Relaxed structures from a DFT study of these cases:
- a 2-atom Cu cluster on bare wurtzite ZnO(10-10)
- a single Cu adatom on bare wurtzite ZnO(10-10)
- a 3-atom Cu cluster on bare wurtzite ZnO(10-10)
- a 4-atom Cu cluster on bare wurtzite ZnO(10-10)
- a 5-atom Cu cluster on bare wurtzite ZnO(10-10)
- a 6-atom Cu cluster on bare wurtzite ZnO(10-10)

They can include metastable forms and reference structures, such as a clean host or a free molecule. Learned potentials proposed many of the starting structures, and made any amorphous part.

A slab (Cu4O64Zn64), relaxed in r2SCAN+rVV10 with the first 64 atoms held:
132
Lattice="12.9027 0 0 0 10.3924 0 0 0 27.8" pbc="T T F"
O 1.607 1.972 2
O 4.833 1.972 2
O 8.059 1.972 2
O 11.284 1.972 2
O 1.607 7.168 2
O 4.833 7.168 2
O 8.059 7.168 2
O 11.284 7.168 2
Zn 1.607 0.163 2.344
Zn 4.833 0.163 2.344
Zn 8.059 0.163 2.344
Zn 11.284 0.163 2.344
Zn 1.607 5.359 2.344
Zn 4.833 5.359 2.344
Zn 8.059 5.359 2.344
Zn 11.284 5.359 2.344
Zn 3.22 2.578 2.815
Zn 6.446 2.578 2.815
Zn 9.671 2.578 2.815
Zn 12.897 2.578 2.815
Zn 3.22 7.774 2.815
Zn 6.446 7.774 2.815
Zn 9.671 7.774 2.815
Zn 12.897 7.774 2.815
O 3.22 4.541 2.964
O 6.446 4.541 2.964
O 9.671 4.541 2.964
O 12.897 4.541 2.964
O 3.22 9.737 2.964
O 6.446 9.737 2.964
O 9.671 9.737 2.964
O 12.897 9.737 2.964
O 3.22 1.941 4.765
O 6.446 1.941 4.765
O 9.671 1.941 4.765
O 12.897 1.941 4.765
O 3.22 7.137 4.765
O 6.446 7.137 4.765
O 9.671 7.137 4.765
O 12.897 7.137 4.765
Zn 3.22 5.179 4.878
Zn 6.446 5.179 4.878
Zn 9.671 5.179 4.878
Zn 12.897 5.179 4.878
Zn 3.22 10.376 4.878
Zn 6.446 10.376 4.878
Zn 9.671 10.376 4.878
Zn 12.897 10.376 4.878
Zn 1.607 2.556 5.675
Zn 4.833 2.556 5.675
Zn 8.059 2.556 5.675
Zn 11.284 2.556 5.675
Zn 1.607 7.752 5.675
Zn 4.833 7.752 5.675
Zn 8.059 7.752 5.675
Zn 11.284 7.752 5.675
O 1.607 4.53 5.758
O 4.833 4.53 5.758
O 8.059 4.53 5.758
O 11.284 4.53 5.758
O 1.607 9.726 5.758
O 4.833 9.726 5.758
O 8.059 9.726 5.758
O 11.284 9.726 5.758
O 1.617 7.124 7.54
O 1.617 1.936 7.561
O 4.839 1.929 7.56
O 8.062 1.931 7.564
O 11.272 1.942 7.56
Zn 1.618 5.162 7.633
Zn 4.82 5.167 7.646
Zn 8.055 5.166 7.644
Zn 11.291 5.165 7.638
O 4.806 7.139 7.579
O 8.066 7.142 7.578
O 11.284 7.132 7.553
Zn 4.841 10.339 7.646
Zn 8.054 10.344 7.641
Zn 1.631 10.351 7.63
Zn 11.262 10.362 7.622
Zn 3.231 2.571 8.45
Zn 6.446 2.582 8.443
Zn 9.665 2.598 8.443
Zn 12.898 2.562 8.43
Zn 0.016 7.794 8.432
O 0.006 4.518 8.543
Zn 3.175 7.77 8.523
Zn 6.431 7.768 8.454
Zn 9.694 7.764 8.479
O 3.228 9.734 8.547
O 12.887 9.757 8.495
O 3.211 4.533 8.583
O 6.44 4.542 8.556
O 9.675 4.553 8.562
O 6.454 9.731 8.566
O 9.672 9.731 8.562
O 12.876 1.899 10.342
O 0.022 7.162 10.266
O 3.239 1.897 10.353
O 6.455 1.936 10.358
O 9.68 1.939 10.361
Zn 12.901 5.22 10.422
O 6.439 7.141 10.377
O 3.155 7.16 10.413
O 9.703 7.164 10.407
Zn 0.05 10.303 10.398
Zn 3.223 5.211 10.502
Zn 6.434 5.176 10.511
Zn 9.678 5.191 10.512
Zn 3.217 10.293 10.504
Zn 6.447 10.357 10.517
Zn 9.633 10.367 10.465
Zn 1.608 2.614 10.986
Zn 4.835 2.74 10.978
Zn 8.062 2.761 10.976
Zn 11.294 2.769 10.964
Zn 4.792 7.924 11.002
Zn 8.057 7.942 11.002
Zn 11.37 7.788 11.155
O 4.817 4.551 11.325
O 8.062 4.572 11.316
O 11.317 4.579 11.303
O 1.597 9.723 11.293
O 4.845 9.744 11.333
O 8.068 9.759 11.346
O 11.287 9.752 11.282
O 1.604 4.446 11.351
Zn 1.553 7.837 11.536
Cu 1.279 5.786 12.678
Cu 11.658 9.381 13.063
Cu 0.284 7.638 13.622
Cu 11.972 8.836 15.221

A slab (Cu4O64Zn64), relaxed in r2SCAN+rVV10 with the first 64 atoms held:
132
Lattice="12.9027 0 0 0 10.3924 0 0 0 27.8" pbc="T T F"
O 1.607 1.972 2
O 4.833 1.972 2
O 8.059 1.972 2
O 11.284 1.972 2
O 1.607 7.168 2
O 4.833 7.168 2
O 8.059 7.168 2
O 11.284 7.168 2
Zn 1.607 0.163 2.344
Zn 4.833 0.163 2.344
Zn 8.059 0.163 2.344
Zn 11.284 0.163 2.344
Zn 1.607 5.359 2.344
Zn 4.833 5.359 2.344
Zn 8.059 5.359 2.344
Zn 11.284 5.359 2.344
Zn 3.22 2.578 2.815
Zn 6.446 2.578 2.815
Zn 9.671 2.578 2.815
Zn 12.897 2.578 2.815
Zn 3.22 7.774 2.815
Zn 6.446 7.774 2.815
Zn 9.671 7.774 2.815
Zn 12.897 7.774 2.815
O 3.22 4.541 2.964
O 6.446 4.541 2.964
O 9.671 4.541 2.964
O 12.897 4.541 2.964
O 3.22 9.737 2.964
O 6.446 9.737 2.964
O 9.671 9.737 2.964
O 12.897 9.737 2.964
O 3.22 1.941 4.765
O 6.446 1.941 4.765
O 9.671 1.941 4.765
O 12.897 1.941 4.765
O 3.22 7.137 4.765
O 6.446 7.137 4.765
O 9.671 7.137 4.765
O 12.897 7.137 4.765
Zn 3.22 5.179 4.878
Zn 6.446 5.179 4.878
Zn 9.671 5.179 4.878
Zn 12.897 5.179 4.878
Zn 3.22 10.376 4.878
Zn 6.446 10.376 4.878
Zn 9.671 10.376 4.878
Zn 12.897 10.376 4.878
Zn 1.607 2.556 5.675
Zn 4.833 2.556 5.675
Zn 8.059 2.556 5.675
Zn 11.284 2.556 5.675
Zn 1.607 7.752 5.675
Zn 4.833 7.752 5.675
Zn 8.059 7.752 5.675
Zn 11.284 7.752 5.675
O 1.607 4.53 5.758
O 4.833 4.53 5.758
O 8.059 4.53 5.758
O 11.284 4.53 5.758
O 1.607 9.726 5.758
O 4.833 9.726 5.758
O 8.059 9.726 5.758
O 11.284 9.726 5.758
O 4.833 1.927 7.54
O 1.621 1.937 7.565
O 8.044 1.938 7.565
O 11.284 1.936 7.569
Zn 11.284 5.147 7.647
Zn 1.588 5.155 7.629
Zn 4.833 5.166 7.622
Zn 8.077 5.156 7.629
O 1.606 7.132 7.561
O 4.833 7.14 7.562
O 8.06 7.132 7.561
O 11.284 7.125 7.562
Zn 1.612 10.36 7.642
Zn 4.833 10.358 7.632
Zn 8.053 10.36 7.642
Zn 11.284 10.353 7.646
Zn 3.218 7.778 8.442
Zn 6.448 7.778 8.443
Zn 9.673 7.776 8.445
Zn 12.895 7.776 8.445
Zn 0.007 2.571 8.455
Zn 3.251 2.578 8.472
Zn 6.414 2.577 8.473
Zn 9.659 2.571 8.455
O 3.216 4.543 8.506
O 6.45 4.543 8.506
O 9.672 4.533 8.558
O 12.896 4.533 8.558
O 0 9.735 8.555
O 3.23 9.734 8.567
O 6.436 9.735 8.567
O 9.666 9.735 8.555
O 3.268 1.965 10.345
O 6.398 1.965 10.347
O 3.205 7.109 10.348
O 6.461 7.11 10.348
O 0.008 1.936 10.373
O 9.659 1.936 10.373
Zn 3.162 5.132 10.408
Zn 6.503 5.132 10.407
O 9.668 7.123 10.358
O 12.901 7.123 10.358
Zn 3.215 0.01 10.474
Zn 6.451 0.01 10.475
Zn 9.67 5.152 10.511
Zn 12.898 5.152 10.511
Zn 0.001 10.364 10.508
Zn 9.664 10.364 10.508
Zn 1.648 2.715 11.011
Zn 8.019 2.716 11.009
Zn 11.285 2.741 10.981
Zn 4.833 7.806 11.035
Zn 1.605 7.948 10.979
Zn 8.061 7.947 10.98
Zn 11.285 7.939 10.97
O 4.833 4.549 11.177
O 1.609 4.54 11.325
O 8.056 4.54 11.325
O 11.284 4.553 11.323
O 1.628 9.758 11.318
O 8.037 9.757 11.318
O 11.284 9.75 11.309
O 4.833 9.649 11.356
Zn 4.832 2.561 11.489
Cu 4.829 0.557 12.766
Cu 4.835 4.717 13.027
Cu 4.827 2.545 13.93
Cu 4.83 4.506 15.256

A slab (Cu4O64Zn64), relaxed in r2SCAN+rVV10 with the first 64 atoms held:
132
Lattice="12.9027 0 0 0 10.3924 0 0 0 27.8" pbc="T T F"
O 1.607 1.972 2
O 4.833 1.972 2
O 8.059 1.972 2
O 11.284 1.972 2
O 1.607 7.168 2
O 4.833 7.168 2
O 8.059 7.168 2
O 11.284 7.168 2
Zn 1.607 0.163 2.344
Zn 4.833 0.163 2.344
Zn 8.059 0.163 2.344
Zn 11.284 0.163 2.344
Zn 1.607 5.359 2.344
Zn 4.833 5.359 2.344
Zn 8.059 5.359 2.344
Zn 11.284 5.359 2.344
Zn 3.22 2.578 2.815
Zn 6.446 2.578 2.815
Zn 9.671 2.578 2.815
Zn 12.897 2.578 2.815
Zn 3.22 7.774 2.815
Zn 6.446 7.774 2.815
Zn 9.671 7.774 2.815
Zn 12.897 7.774 2.815
O 3.22 4.541 2.964
O 6.446 4.541 2.964
O 9.671 4.541 2.964
O 12.897 4.541 2.964
O 3.22 9.737 2.964
O 6.446 9.737 2.964
O 9.671 9.737 2.964
O 12.897 9.737 2.964
O 3.22 1.941 4.765
O 6.446 1.941 4.765
O 9.671 1.941 4.765
O 12.897 1.941 4.765
O 3.22 7.137 4.765
O 6.446 7.137 4.765
O 9.671 7.137 4.765
O 12.897 7.137 4.765
Zn 3.22 5.179 4.878
Zn 6.446 5.179 4.878
Zn 9.671 5.179 4.878
Zn 12.897 5.179 4.878
Zn 3.22 10.376 4.878
Zn 6.446 10.376 4.878
Zn 9.671 10.376 4.878
Zn 12.897 10.376 4.878
Zn 1.607 2.556 5.675
Zn 4.833 2.556 5.675
Zn 8.059 2.556 5.675
Zn 11.284 2.556 5.675
Zn 1.607 7.752 5.675
Zn 4.833 7.752 5.675
Zn 8.059 7.752 5.675
Zn 11.284 7.752 5.675
O 1.607 4.53 5.758
O 4.833 4.53 5.758
O 8.059 4.53 5.758
O 11.284 4.53 5.758
O 1.607 9.726 5.758
O 4.833 9.726 5.758
O 8.059 9.726 5.758
O 11.284 9.726 5.758
O 4.825 1.935 7.545
O 1.621 1.931 7.553
O 8.05 1.938 7.57
O 11.312 1.941 7.581
Zn 11.277 5.141 7.644
Zn 1.587 5.152 7.633
Zn 4.848 5.157 7.631
Zn 8.072 5.15 7.638
O 1.593 7.134 7.559
O 4.842 7.137 7.559
O 8.062 7.131 7.56
O 11.274 7.124 7.557
Zn 1.602 10.364 7.627
Zn 4.83 10.37 7.627
Zn 8.053 10.361 7.643
Zn 11.284 10.363 7.643
Zn 3.217 7.74 8.429
Zn 6.453 7.771 8.44
Zn 9.671 7.779 8.444
Zn 12.882 7.766 8.44
Zn 0.046 2.571 8.512
Zn 3.223 2.616 8.476
Zn 6.413 2.588 8.466
Zn 9.678 2.566 8.455
O 6.457 4.55 8.538
O 12.889 4.533 8.541
O 3.22 4.574 8.502
O 3.217 9.706 8.546
O 9.669 4.528 8.561
O 0.002 9.728 8.567
O 6.429 9.733 8.567
O 9.668 9.739 8.566
O 3.262 1.985 10.307
O 6.414 1.956 10.347
O 3.224 7.097 10.346
O 12.864 7.087 10.345
Zn 3.188 0.049 10.37
O 9.672 1.94 10.381
O 0.066 1.954 10.41
O 6.455 7.132 10.359
O 9.664 7.121 10.356
Zn 6.466 0.014 10.467
Zn 12.866 0.006 10.473
Zn 0 5.088 10.496
Zn 3.212 5.071 10.454
Zn 6.447 5.134 10.482
Zn 9.669 5.146 10.51
Zn 9.665 10.372 10.522
Zn 8.03 2.738 10.995
Zn 11.322 2.725 10.99
Zn 1.589 7.803 10.965
Zn 4.829 7.859 10.981
Zn 8.067 7.949 10.978
Zn 11.276 7.933 10.974
Zn 4.816 2.679 11.35
O 1.612 4.521 11.292
O 11.276 4.542 11.328
O 4.835 4.573 11.285
O 8.054 4.555 11.338
O 1.601 9.644 11.316
O 4.803 9.709 11.336
O 11.29 9.744 11.327
O 8.036 9.758 11.335
Zn 1.677 2.637 11.489
Cu 1.923 0.551 12.676
Cu 4.563 0.584 12.723
Cu 3.164 2.313 13.462
Cu 5.522 2.467 13.687

A slab (Cu4O64Zn64), relaxed in r2SCAN+rVV10 with the first 64 atoms held:
132
Lattice="12.9027 0 0 0 10.3924 0 0 0 27.8" pbc="T T F"
O 1.607 1.972 2
O 4.833 1.972 2
O 8.059 1.972 2
O 11.284 1.972 2
O 1.607 7.168 2
O 4.833 7.168 2
O 8.059 7.168 2
O 11.284 7.168 2
Zn 1.607 0.163 2.344
Zn 4.833 0.163 2.344
Zn 8.059 0.163 2.344
Zn 11.284 0.163 2.344
Zn 1.607 5.359 2.344
Zn 4.833 5.359 2.344
Zn 8.059 5.359 2.344
Zn 11.284 5.359 2.344
Zn 3.22 2.578 2.815
Zn 6.446 2.578 2.815
Zn 9.671 2.578 2.815
Zn 12.897 2.578 2.815
Zn 3.22 7.774 2.815
Zn 6.446 7.774 2.815
Zn 9.671 7.774 2.815
Zn 12.897 7.774 2.815
O 3.22 4.541 2.964
O 6.446 4.541 2.964
O 9.671 4.541 2.964
O 12.897 4.541 2.964
O 3.22 9.737 2.964
O 6.446 9.737 2.964
O 9.671 9.737 2.964
O 12.897 9.737 2.964
O 3.22 1.941 4.765
O 6.446 1.941 4.765
O 9.671 1.941 4.765
O 12.897 1.941 4.765
O 3.22 7.137 4.765
O 6.446 7.137 4.765
O 9.671 7.137 4.765
O 12.897 7.137 4.765
Zn 3.22 5.179 4.878
Zn 6.446 5.179 4.878
Zn 9.671 5.179 4.878
Zn 12.897 5.179 4.878
Zn 3.22 10.376 4.878
Zn 6.446 10.376 4.878
Zn 9.671 10.376 4.878
Zn 12.897 10.376 4.878
Zn 1.607 2.556 5.675
Zn 4.833 2.556 5.675
Zn 8.059 2.556 5.675
Zn 11.284 2.556 5.675
Zn 1.607 7.752 5.675
Zn 4.833 7.752 5.675
Zn 8.059 7.752 5.675
Zn 11.284 7.752 5.675
O 1.607 4.53 5.758
O 4.833 4.53 5.758
O 8.059 4.53 5.758
O 11.284 4.53 5.758
O 1.607 9.726 5.758
O 4.833 9.726 5.758
O 8.059 9.726 5.758
O 11.284 9.726 5.758
O 1.591 1.909 7.527
O 4.816 1.938 7.544
O 8.075 1.926 7.547
O 11.304 1.934 7.573
Zn 11.279 5.134 7.646
Zn 1.603 5.152 7.643
Zn 4.845 5.168 7.625
Zn 8.069 5.155 7.643
O 1.612 7.132 7.569
O 4.842 7.139 7.558
O 8.054 7.133 7.568
O 11.275 7.117 7.556
Zn 1.61 10.342 7.639
Zn 8.052 10.348 7.647
Zn 4.821 10.365 7.635
Zn 11.287 10.357 7.646
Zn 3.175 2.627 8.405
Zn 6.446 2.609 8.376
Zn 9.674 7.778 8.444
Zn 12.886 7.755 8.44
Zn 0.034 2.559 8.51
Zn 9.685 2.556 8.465
O 12.898 4.524 8.529
O 3.241 4.584 8.55
Zn 3.23 7.729 8.464
Zn 6.445 7.764 8.459
O 9.665 4.521 8.559
O 6.444 4.567 8.566
O 0.002 9.716 8.566
O 3.226 9.694 8.575
O 6.422 9.725 8.571
O 9.668 9.736 8.568
O 6.487 1.938 10.233
O 3.132 1.962 10.217
O 12.866 7.057 10.336
Zn 3.152 0.037 10.42
O 0.036 1.942 10.388
O 9.657 1.932 10.389
O 3.294 7.093 10.398
O 9.665 7.113 10.353
O 6.402 7.161 10.398
Zn 6.486 0.003 10.471
Zn 0.007 5.057 10.489
Zn 3.253 5.066 10.52
Zn 9.674 5.141 10.509
Zn 6.426 5.171 10.506
Zn 9.665 10.362 10.529
Zn 12.871 10.387 10.479
Zn 4.794 2.548 10.953
Zn 11.31 2.704 11.009
Zn 8.034 2.769 10.993
Zn 1.602 7.731 10.966
Zn 8.065 7.92 10.984
Zn 11.287 7.917 10.973
Zn 4.826 8.022 11.04
O 1.627 4.513 11.288
O 11.277 4.528 11.32
O 8.04 4.583 11.336
O 1.593 9.576 11.305
O 8.04 9.732 11.336
O 11.289 9.726 11.322
O 4.874 4.479 11.416
O 4.807 9.865 11.431
Zn 1.62 2.622 11.549
Cu 1.731 0.511 12.673
Cu 4.656 0.915 12.77
Cu 4.915 3.32 13.12
Cu 2.912 2.223 13.594

A slab (Cu4O64Zn64), relaxed in r2SCAN+rVV10 with the first 64 atoms held:
132
Lattice="12.9027 0 0 0 10.3924 0 0 0 27.8" pbc="T T F"
O 1.607 1.972 2
O 4.833 1.972 2
O 8.059 1.972 2
O 11.284 1.972 2
O 1.607 7.168 2
O 4.833 7.168 2
O 8.059 7.168 2
O 11.284 7.168 2
Zn 1.607 0.163 2.344
Zn 4.833 0.163 2.344
Zn 8.059 0.163 2.344
Zn 11.284 0.163 2.344
Zn 1.607 5.359 2.344
Zn 4.833 5.359 2.344
Zn 8.059 5.359 2.344
Zn 11.284 5.359 2.344
Zn 3.22 2.578 2.815
Zn 6.446 2.578 2.815
Zn 9.671 2.578 2.815
Zn 12.897 2.578 2.815
Zn 3.22 7.774 2.815
Zn 6.446 7.774 2.815
Zn 9.671 7.774 2.815
Zn 12.897 7.774 2.815
O 3.22 4.541 2.964
O 6.446 4.541 2.964
O 9.671 4.541 2.964
O 12.897 4.541 2.964
O 3.22 9.737 2.964
O 6.446 9.737 2.964
O 9.671 9.737 2.964
O 12.897 9.737 2.964
O 3.22 1.941 4.765
O 6.446 1.941 4.765
O 9.671 1.941 4.765
O 12.897 1.941 4.765
O 3.22 7.137 4.765
O 6.446 7.137 4.765
O 9.671 7.137 4.765
O 12.897 7.137 4.765
Zn 3.22 5.179 4.878
Zn 6.446 5.179 4.878
Zn 9.671 5.179 4.878
Zn 12.897 5.179 4.878
Zn 3.22 10.376 4.878
Zn 6.446 10.376 4.878
Zn 9.671 10.376 4.878
Zn 12.897 10.376 4.878
Zn 1.607 2.556 5.675
Zn 4.833 2.556 5.675
Zn 8.059 2.556 5.675
Zn 11.284 2.556 5.675
Zn 1.607 7.752 5.675
Zn 4.833 7.752 5.675
Zn 8.059 7.752 5.675
Zn 11.284 7.752 5.675
O 1.607 4.53 5.758
O 4.833 4.53 5.758
O 8.059 4.53 5.758
O 11.284 4.53 5.758
O 1.607 9.726 5.758
O 4.833 9.726 5.758
O 8.059 9.726 5.758
O 11.284 9.726 5.758
O 1.605 1.934 7.548
O 4.845 1.928 7.538
O 8.032 1.943 7.58
O 11.295 1.946 7.58
Zn 8.063 5.142 7.646
Zn 11.277 5.147 7.639
Zn 1.585 5.166 7.62
Zn 4.856 5.154 7.63
O 1.593 7.138 7.558
O 4.844 7.131 7.559
O 8.063 7.124 7.559
O 11.285 7.126 7.562
Zn 1.613 10.36 7.635
Zn 4.845 10.36 7.63
Zn 8.047 10.363 7.645
Zn 11.281 10.364 7.643
Zn 3.237 2.602 8.421
Zn 3.221 7.752 8.426
Zn 6.456 7.768 8.449
Zn 9.671 7.777 8.442
Zn 12.889 7.795 8.44
Zn 0.023 2.564 8.488
Zn 6.401 2.571 8.525
Zn 9.659 2.572 8.454
O 6.451 4.535 8.546
O 3.209 4.564 8.494
O 3.233 9.708 8.532
O 9.678 4.534 8.563
O 12.897 4.532 8.552
O 6.437 9.73 8.581
O 9.666 9.737 8.554
O 12.901 9.751 8.56
O 3.246 1.961 10.244
O 3.198 7.089 10.339
Zn 3.22 0.019 10.4
O 9.672 1.943 10.378
O 0.046 1.967 10.416
O 6.378 1.961 10.418
Zn 3.271 5.1 10.403
Zn 12.854 5.165 10.448
O 6.463 7.09 10.352
O 9.68 7.127 10.357
O 12.901 7.131 10.355
Zn 6.45 0.011 10.499
Zn 6.438 5.093 10.505
Zn 9.672 5.155 10.515
Zn 0.005 10.386 10.509
Zn 9.662 10.37 10.507
Zn 8.022 2.725 10.997
Zn 11.297 2.738 11.001
Zn 4.83 7.81 10.979
Zn 8.059 7.935 10.972
Zn 1.614 7.96 10.954
Zn 11.286 7.959 10.968
Zn 1.716 2.567 11.206
O 4.819 4.522 11.296
O 8.068 4.544 11.328
O 1.601 4.562 11.275
O 11.293 4.557 11.341
O 4.828 9.644 11.349
O 8.045 9.746 11.319
O 1.645 9.769 11.296
O 11.291 9.768 11.31
Zn 4.764 2.636 11.518
Cu 4.435 0.586 12.658
Cu 1.786 4.17 13.075
Cu 3.323 2.402 13.527
Cu 1.98 3.404 15.168

A slab (Cu4O64Zn64), relaxed in r2SCAN+rVV10 with the first 64 atoms held:
132
Lattice="12.9027 0 0 0 10.3924 0 0 0 27.8" pbc="T T F"
O 1.607 1.972 2
O 4.833 1.972 2
O 8.059 1.972 2
O 11.284 1.972 2
O 1.607 7.168 2
O 4.833 7.168 2
O 8.059 7.168 2
O 11.284 7.168 2
Zn 1.607 0.163 2.344
Zn 4.833 0.163 2.344
Zn 8.059 0.163 2.344
Zn 11.284 0.163 2.344
Zn 1.607 5.359 2.344
Zn 4.833 5.359 2.344
Zn 8.059 5.359 2.344
Zn 11.284 5.359 2.344
Zn 3.22 2.578 2.815
Zn 6.446 2.578 2.815
Zn 9.671 2.578 2.815
Zn 12.897 2.578 2.815
Zn 3.22 7.774 2.815
Zn 6.446 7.774 2.815
Zn 9.671 7.774 2.815
Zn 12.897 7.774 2.815
O 3.22 4.541 2.964
O 6.446 4.541 2.964
O 9.671 4.541 2.964
O 12.897 4.541 2.964
O 3.22 9.737 2.964
O 6.446 9.737 2.964
O 9.671 9.737 2.964
O 12.897 9.737 2.964
O 3.22 1.941 4.765
O 6.446 1.941 4.765
O 9.671 1.941 4.765
O 12.897 1.941 4.765
O 3.22 7.137 4.765
O 6.446 7.137 4.765
O 9.671 7.137 4.765
O 12.897 7.137 4.765
Zn 3.22 5.179 4.878
Zn 6.446 5.179 4.878
Zn 9.671 5.179 4.878
Zn 12.897 5.179 4.878
Zn 3.22 10.376 4.878
Zn 6.446 10.376 4.878
Zn 9.671 10.376 4.878
Zn 12.897 10.376 4.878
Zn 1.607 2.556 5.675
Zn 4.833 2.556 5.675
Zn 8.059 2.556 5.675
Zn 11.284 2.556 5.675
Zn 1.607 7.752 5.675
Zn 4.833 7.752 5.675
Zn 8.059 7.752 5.675
Zn 11.284 7.752 5.675
O 1.607 4.53 5.758
O 4.833 4.53 5.758
O 8.059 4.53 5.758
O 11.284 4.53 5.758
O 1.607 9.726 5.758
O 4.833 9.726 5.758
O 8.059 9.726 5.758
O 11.284 9.726 5.758
O 1.619 7.124 7.539
O 11.282 7.129 7.547
O 1.619 1.934 7.559
O 4.837 1.928 7.559
O 8.059 1.93 7.562
O 11.269 1.942 7.559
Zn 1.619 5.164 7.63
Zn 4.822 5.167 7.646
Zn 8.056 5.168 7.643
Zn 11.289 5.164 7.636
O 4.807 7.139 7.581
O 8.07 7.143 7.581
Zn 4.837 10.338 7.646
Zn 8.051 10.343 7.638
Zn 1.631 10.35 7.63
Zn 11.261 10.362 7.62
Zn 3.23 2.572 8.449
Zn 6.445 2.581 8.441
Zn 9.662 2.599 8.44
Zn 12.898 2.553 8.426
Zn 0.011 7.8 8.42
O 0.008 4.51 8.531
Zn 3.175 7.767 8.526
Zn 6.435 7.769 8.455
Zn 9.702 7.759 8.491
O 3.225 9.731 8.548
O 12.886 9.762 8.495
O 3.211 4.534 8.582
O 6.441 4.541 8.555
O 9.675 4.554 8.561
O 6.451 9.731 8.564
O 9.67 9.727 8.55
O 0.021 7.156 10.24
O 12.876 1.893 10.34
O 3.235 1.894 10.353
O 6.454 1.931 10.356
O 9.674 1.934 10.354
Zn 12.896 5.215 10.398
O 6.448 7.14 10.378
O 3.153 7.158 10.421
O 9.727 7.163 10.417
Zn 0.045 10.295 10.406
Zn 9.629 10.36 10.446
Zn 3.224 5.208 10.5
Zn 6.437 5.174 10.507
Zn 9.684 5.191 10.51
Zn 3.211 10.29 10.506
Zn 6.447 10.351 10.515
Zn 1.605 2.619 10.979
Zn 4.832 2.74 10.97
Zn 8.059 2.763 10.966
Zn 11.29 2.761 10.951
Zn 4.798 7.922 10.996
Zn 8.075 7.934 11.002
Zn 11.399 7.76 11.215
O 4.819 4.55 11.319
O 8.066 4.573 11.311
O 11.323 4.57 11.296
O 1.594 9.717 11.298
O 4.842 9.741 11.329
O 8.068 9.753 11.342
O 11.277 9.759 11.274
O 1.602 4.452 11.352
Zn 1.537 7.83 11.517
Cu 1.194 5.785 12.661
Cu 11.421 9.365 13.076
Cu 0.061 7.596 13.509
Cu 11.573 8.54 15.147

A slab (Cu4O64Zn64), relaxed in PBEsol with the first 64 atoms held:
132
Lattice="12.9027 0 0 0 10.3924 0 0 0 27.8" pbc="T T F"
O 1.607 1.972 2
O 4.833 1.972 2
O 8.059 1.972 2
O 11.284 1.972 2
O 1.607 7.168 2
O 4.833 7.168 2
O 8.059 7.168 2
O 11.284 7.168 2
Zn 1.607 0.163 2.344
Zn 4.833 0.163 2.344
Zn 8.059 0.163 2.344
Zn 11.284 0.163 2.344
Zn 1.607 5.359 2.344
Zn 4.833 5.359 2.344
Zn 8.059 5.359 2.344
Zn 11.284 5.359 2.344
Zn 3.22 2.578 2.815
Zn 6.446 2.578 2.815
Zn 9.671 2.578 2.815
Zn 12.897 2.578 2.815
Zn 3.22 7.774 2.815
Zn 6.446 7.774 2.815
Zn 9.671 7.774 2.815
Zn 12.897 7.774 2.815
O 3.22 4.541 2.964
O 6.446 4.541 2.964
O 9.671 4.541 2.964
O 12.897 4.541 2.964
O 3.22 9.737 2.964
O 6.446 9.737 2.964
O 9.671 9.737 2.964
O 12.897 9.737 2.964
O 3.22 1.941 4.765
O 6.446 1.941 4.765
O 9.671 1.941 4.765
O 12.897 1.941 4.765
O 3.22 7.137 4.765
O 6.446 7.137 4.765
O 9.671 7.137 4.765
O 12.897 7.137 4.765
Zn 3.22 5.179 4.878
Zn 6.446 5.179 4.878
Zn 9.671 5.179 4.878
Zn 12.897 5.179 4.878
Zn 3.22 10.376 4.878
Zn 6.446 10.376 4.878
Zn 9.671 10.376 4.878
Zn 12.897 10.376 4.878
Zn 1.607 2.556 5.675
Zn 4.833 2.556 5.675
Zn 8.059 2.556 5.675
Zn 11.284 2.556 5.675
Zn 1.607 7.752 5.675
Zn 4.833 7.752 5.675
Zn 8.059 7.752 5.675
Zn 11.284 7.752 5.675
O 1.607 4.53 5.758
O 4.833 4.53 5.758
O 8.059 4.53 5.758
O 11.284 4.53 5.758
O 1.607 9.726 5.758
O 4.833 9.726 5.758
O 8.059 9.726 5.758
O 11.284 9.726 5.758
O 4.827 1.936 7.549
O 1.621 1.933 7.559
O 8.05 1.938 7.574
O 11.311 1.941 7.584
Zn 8.07 5.148 7.643
Zn 11.278 5.139 7.648
Zn 1.588 5.151 7.637
Zn 4.848 5.157 7.635
O 1.595 7.135 7.564
O 4.841 7.138 7.563
O 8.061 7.13 7.564
O 11.275 7.123 7.561
Zn 1.602 10.365 7.632
Zn 4.83 10.369 7.633
Zn 8.054 10.36 7.648
Zn 11.284 10.362 7.648
Zn 3.217 7.742 8.44
Zn 6.453 7.772 8.449
Zn 12.882 7.766 8.448
Zn 0.044 2.571 8.519
Zn 3.225 2.614 8.484
Zn 6.415 2.586 8.477
Zn 9.677 2.566 8.462
O 6.455 4.55 8.549
O 3.219 4.574 8.515
Zn 9.671 7.778 8.451
O 9.67 4.53 8.57
O 12.89 4.534 8.553
O 0.002 9.731 8.578
O 3.217 9.71 8.561
O 6.429 9.735 8.579
O 9.668 9.74 8.575
O 3.266 1.989 10.319
Zn 3.189 0.052 10.39
O 9.67 1.937 10.392
O 0.065 1.955 10.424
O 6.413 1.957 10.363
O 3.224 7.093 10.362
O 6.456 7.128 10.372
O 9.664 7.117 10.366
O 12.862 7.082 10.358
Zn 6.473 0.015 10.484
Zn 12.86 0.008 10.489
Zn 3.211 5.066 10.472
Zn 6.447 5.13 10.498
Zn 9.67 5.144 10.525
Zn 12.901 5.085 10.512
Zn 9.665 10.37 10.536
Zn 11.318 2.738 10.982
Zn 8.031 2.751 10.993
Zn 1.586 7.81 10.965
Zn 4.83 7.865 10.983
Zn 11.274 7.947 10.967
Zn 8.068 7.96 10.97
O 1.611 4.527 11.316
O 4.834 4.578 11.306
O 1.593 9.646 11.337
Zn 4.819 2.683 11.372
O 11.275 4.548 11.354
O 8.055 4.564 11.36
O 4.81 9.711 11.356
O 11.286 9.749 11.354
O 8.04 9.762 11.362
Zn 1.68 2.64 11.495
Cu 1.934 0.551 12.68
Cu 4.551 0.579 12.733
Cu 3.161 2.313 13.474
Cu 5.509 2.446 13.72
